Relaxed structures from a DFT study of Si substituting for Al at the (211) twin boundary in θ-CuAl2

They can include metastable forms and reference structures, such as a clean host or a free molecule. Learned potentials proposed many of the starting structures, and made any amorphous part.

A slab (Al95Cu48Si), relaxed in r2SCAN with the first 24 atoms held:
144
Lattice="6.8402 -4.8015 0 1.689 9.603 0 0 0 39.64" pbc="T T F"
Cu 1.571 2.317 17.955
Cu 2.416 7.118 17.955
Al 5.417 0.649 18.338
Al 6.262 5.45 18.338
Al 0.703 0.057 18.611
Al 1.547 4.858 18.611
Al 2.96 -1.743 18.666
Al 3.805 3.059 18.666
Al 6.166 -2.003 18.966
Al 7.01 2.799 18.966
Cu 3.075 0.682 19.226
Cu 3.92 5.484 19.226
Cu 1.445 2.041 20.403
Cu 2.289 6.843 20.403
Al 4.431 -0.789 20.708
Al 5.276 4.013 20.708
Al 5.963 -3.666 20.989
Al 6.808 1.135 20.989
Al 1.511 -0.405 21.178
Al 2.356 4.396 21.178
Al 3.778 1.839 21.382
Al 4.623 6.64 21.382
Cu 6.763 -1.296 21.505
Cu 7.607 3.505 21.505
Cu 6.271 -1.971 6.478
Cu 7.116 2.83 6.477
Al 3.358 1.129 6.884
Al 4.204 5.931 6.886
Al 6.203 0.479 6.979
Al 7.047 5.28 6.983
Al 1.706 3.537 7.053
Al 2.55 8.338 7.054
Al 4.051 -1.522 7.246
Al 4.895 3.278 7.246
Cu 0.911 1.222 7.473
Cu 1.756 6.023 7.472
Cu 2.389 -0.256 8.721
Cu 3.234 4.545 8.721
Al 6.266 -2.08 8.968
Al 7.11 2.721 8.968
Al 4.765 0.571 9.3
Al 5.609 5.372 9.302
Al 2.396 2.204 9.425
Al 3.24 7.006 9.425
Al 0.068 0.077 9.655
Al 0.913 4.878 9.654
Cu 3.916 -1.744 9.848
Cu 4.76 3.057 9.848
Cu 5.396 -3.216 11.072
Cu 6.24 1.585 11.071
Al 2.408 -0.235 11.269
Al 3.253 4.566 11.269
Al 0.891 2.428 11.592
Al 1.735 7.229 11.592
Al 5.386 -0.745 11.687
Al 6.231 4.057 11.687
Al 3.902 1.906 11.992
Al 4.747 6.708 11.992
Cu 0.053 0.097 12.217
Cu 0.897 4.898 12.218
Cu 2.397 3.428 13.383
Cu 3.241 8.23 13.383
Al 5.398 -3.16 13.616
Al 6.242 1.642 13.616
Al 3.895 -0.513 13.932
Al 4.74 4.288 13.931
Al 1.565 1.105 13.999
Al 2.41 5.906 13.999
Al 6.888 -1.025 14.345
Al 7.732 3.775 14.344
Cu 3.903 1.957 14.551
Cu 4.748 6.759 14.552
Cu 6.231 5.311 15.749
Cu 5.386 0.51 15.75
Al 2.402 3.475 15.914
Al 3.245 8.275 15.913
Al 6.878 -3.412 16.192
Al 7.723 1.39 16.193
Al 4.514 -1.815 16.406
Al 5.357 2.988 16.405
Al 3.058 0.782 16.672
Al 3.904 5.583 16.673
Cu 6.894 -0.93 16.895
Cu 7.738 3.872 16.896
Cu 5.306 0.252 22.734
Cu 6.154 5.054 22.74
Al 1.435 2.008 22.946
Al 2.28 6.812 22.948
Al 5.287 -2.233 23.383
Al 2.983 -0.62 23.353
Al 6.132 2.566 23.381
Al 3.826 4.183 23.351
Al 7.612 -0.132 23.69
Al 8.46 4.668 23.693
Cu 3.785 1.707 23.92
Cu 4.626 6.511 23.919
Cu 2.272 3.167 25.075
Cu 3.115 7.971 25.083
Al 5.284 0.172 25.289
Al 6.121 4.971 25.289
Al 6.779 -2.485 25.609
Al 7.621 2.314 25.609
Al 2.285 0.703 25.736
Al 3.123 5.505 25.733
Al 3.779 -1.948 26.022
Al 4.627 2.839 26.021
Cu 7.623 -0.162 26.242
Cu 8.466 4.641 26.255
Cu 5.274 -3.489 27.399
Cu 6.136 1.308 27.422
Al 2.279 3.115 27.642
Al 3.126 7.919 27.657
Al 6.109 -1.166 28.034
Al 3.773 0.464 27.952
Al 4.619 5.272 27.965
Al 6.972 3.643 28.064
Al 0.775 0.976 28.388
Al 1.648 5.77 28.378
Cu 4.618 2.795 28.546
Cu 3.779 -1.997 28.565
Cu 2.299 -0.521 29.802
Cu 3.148 4.259 29.814
Al 5.289 -3.492 29.977
Al 6.153 1.279 29.97
Al 0.753 3.407 30.208
Al 3.154 1.778 30.324
Al 3.998 6.595 30.343
Al 1.639 8.244 30.262
Al 5.533 3.933 30.599
Al 4.645 -0.876 30.689
Cu 1.635 5.721 30.948
Cu 0.759 0.978 30.954
Cu 7.013 2.454 32.111
Cu 6.096 -2.425 32.248
Al 2.397 -0.265 32.43
Al 3.447 4.553 32.433
Al 6.867 -0.035 32.565
Al 4.639 1.758 32.602
Al 1.817 2.463 32.707
Si 8.107 4.578 32.674
Al 5.324 6.669 32.754
Al 2.59 7.107 32.795
Cu 5.768 4.25 33.056
Cu 4.629 -0.694 33.184

A slab (Al95Cu48Si), relaxed in r2SCAN with the first 24 atoms held:
144
Lattice="6.8402 -4.8015 0 1.689 9.603 0 0 0 39.64" pbc="T T F"
Cu 1.571 2.317 17.955
Cu 2.416 7.118 17.955
Al 5.417 0.649 18.338
Al 6.262 5.45 18.338
Al 0.703 0.057 18.611
Al 1.547 4.858 18.611
Al 2.96 -1.743 18.666
Al 3.805 3.059 18.666
Al 6.166 -2.003 18.966
Al 7.01 2.799 18.966
Cu 3.075 0.682 19.226
Cu 3.92 5.484 19.226
Cu 1.445 2.041 20.403
Cu 2.289 6.843 20.403
Al 4.431 -0.789 20.708
Al 5.276 4.013 20.708
Al 5.963 -3.666 20.989
Al 6.808 1.135 20.989
Al 1.511 -0.405 21.178
Al 2.356 4.396 21.178
Al 3.778 1.839 21.382
Al 4.623 6.64 21.382
Cu 6.763 -1.296 21.505
Cu 7.607 3.505 21.505
Cu 6.205 -1.969 6.476
Cu 7.099 2.819 6.498
Al 4.235 5.969 6.933
Al 6.235 0.489 7.02
Al 7.055 5.278 7
Al 2.573 8.352 7.041
Al 1.582 3.587 7.123
Al 4.03 -1.378 7.253
Al 4.936 3.276 7.334
Cu 0.882 1.234 7.487
Cu 1.781 6.062 7.512
Cu 2.393 -0.23 8.683
Cu 3.238 4.503 8.693
Al 6.234 -2.092 8.974
Al 7.151 2.742 9.023
Al 4.723 0.585 9.267
Al 5.602 5.358 9.334
Al 2.408 2.175 9.357
Al 3.225 7.007 9.444
Al 0.909 4.875 9.645
Al 0.096 0.101 9.668
Cu 3.892 -1.753 9.84
Cu 4.757 3.042 9.87
Cu 5.389 -3.219 11.08
Cu 6.232 1.559 11.073
Al 2.39 -0.243 11.242
Al 3.252 4.556 11.263
Al 0.91 2.414 11.576
Al 1.725 7.224 11.605
Al 5.38 -0.754 11.674
Al 6.236 4.042 11.697
Al 3.884 1.883 11.982
Al 4.738 6.708 11.99
Cu 0.051 0.1 12.227
Cu 0.901 4.885 12.209
Cu 2.395 3.423 13.384
Cu 3.241 8.227 13.382
Al 5.398 -3.147 13.614
Al 6.245 1.632 13.61
Al 3.903 -0.525 13.93
Al 4.735 4.283 13.934
Al 1.561 1.102 14.002
Al 2.405 5.897 14.005
Al 6.891 -1.03 14.346
Al 7.733 3.776 14.347
Cu 3.903 1.948 14.542
Cu 4.741 6.756 14.55
Cu 5.386 0.508 15.747
Cu 6.23 5.311 15.743
Al 2.401 3.474 15.908
Al 3.244 8.276 15.913
Al 6.877 -3.409 16.193
Al 7.72 1.39 16.192
Al 4.513 -1.814 16.405
Al 5.357 2.985 16.401
Al 3.058 0.782 16.671
Al 3.902 5.58 16.671
Cu 6.894 -0.928 16.899
Cu 7.737 3.873 16.895
Cu 5.309 0.252 22.737
Cu 6.151 5.052 22.743
Al 1.434 2.007 22.946
Al 2.28 6.808 22.947
Al 5.289 -2.236 23.383
Al 2.985 -0.621 23.352
Al 6.134 2.566 23.387
Al 3.826 4.179 23.353
Al 7.615 -0.134 23.694
Al 8.46 4.664 23.693
Cu 3.783 1.704 23.916
Cu 4.63 6.507 23.929
Cu 2.277 3.162 25.079
Cu 3.123 7.968 25.079
Al 5.278 0.161 25.288
Al 6.125 4.96 25.296
Al 6.783 -2.497 25.612
Al 7.623 2.308 25.615
Al 2.29 0.697 25.736
Al 3.122 5.498 25.735
Al 3.793 -1.962 26.032
Al 4.627 2.83 26.029
Cu 7.615 -0.172 26.239
Cu 8.47 4.632 26.245
Cu 5.29 -3.51 27.417
Cu 6.122 1.293 27.417
Al 2.281 3.093 27.639
Al 3.14 7.916 27.644
Al 4.627 5.25 27.95
Al 3.776 0.448 27.959
Al 6.129 -1.176 28.063
Al 6.98 3.619 28.055
Al 1.639 5.765 28.336
Al 0.796 0.964 28.382
Cu 3.794 -2.035 28.574
Cu 4.634 2.771 28.569
Cu 3.149 4.245 29.747
Cu 2.313 -0.551 29.775
Al 5.328 -3.537 29.979
Al 6.108 1.232 29.999
Al 1.643 8.176 30.241
Al 0.807 3.371 30.253
Al 3.982 6.57 30.347
Al 3.16 1.767 30.387
Al 4.664 -0.936 30.708
Al 5.503 3.909 30.658
Cu 0.796 0.924 30.929
Cu 1.613 5.709 30.852
Cu 6.977 2.382 32.148
Cu 6.199 -2.399 32.213
Al 2.326 -0.631 32.321
Al 3.205 4.294 32.325
Al 7.022 -0.105 32.639
Al 7.802 4.695 32.59
Al 5.477 6.426 32.627
Al 4.669 1.685 32.708
Al 2.488 6.904 32.84
Al 1.796 2.066 32.96
Cu 5.499 4.035 33.131
Cu 4.651 -0.826 33.241
Si 3.193 0.55 34.405
